Relaxed surfaces of Mg3ZnN (Pm-3m)

Miller indices refer to the conventional cell with roughly a = 4.3 Å. A slab's termination, or an adsorbate's site, needn't be the most stable one. Unless it was free, the lattice is the bulk crystal's, which may come from another functional.

A (100) slab (9 Mg, 3 N and 3 Zn atoms), relaxed in r2SCAN with the first 7 atoms held:
15
Lattice="4.2481 0 0 0 4.2481 0 0 0 24.9402" pbc="T T F"
Zn 0 0 5.91
Mg 2.124 2.124 5.883
Mg 2.124 0 8.046
Mg 0 2.124 8.046
N 2.124 2.124 8.027
Zn 0 0 10.158
Mg 2.124 2.124 10.158
Mg 2.124 0 12.283
Mg 0 2.124 12.283
N 2.124 2.124 12.282
Zn 0 0 14.438
Mg 2.124 2.124 14.4
Mg 2.124 0 16.494
Mg 0 2.124 16.494
N 2.124 2.124 16.546

A (100) slab with Cl added as an adsorbate (1 Cl, 18 Mg, 6 N and 6 Zn atoms), relaxed in r2SCAN with the first 14 atoms held:
31
Lattice="4.2481 4.2481 0 -4.2481 4.2481 0 0 0 24.9402" pbc="T T F"
Zn 0 0 5.91
Mg -2.124 2.124 5.883
Mg 2.124 2.124 5.883
Zn 0 4.248 5.91
N -2.124 2.124 8.027
Mg 0 2.124 8.046
N 2.124 2.124 8.027
Mg -2.124 4.248 8.046
Mg 2.124 4.248 8.046
Mg 0 6.372 8.046
Zn 0 0 10.158
Mg -2.124 2.124 10.158
Mg 2.124 2.124 10.158
Zn 0 4.248 10.158
N -2.124 2.124 12.291
Mg 0 2.132 12.265
N 2.124 2.124 12.291
Mg -2.117 4.248 12.265
Mg 2.117 4.248 12.265
Mg 0 6.365 12.265
Zn 0 0 14.289
Mg -2.124 2.124 14.421
Mg 2.124 2.124 14.421
Zn 0 4.248 14.458
N -2.124 2.124 16.508
N 2.124 2.124 16.508
Mg 0 2.122 16.611
Mg -2.127 4.248 16.611
Mg 2.127 4.248 16.611
Mg 0 6.375 16.611
Cl 0 0 18.145
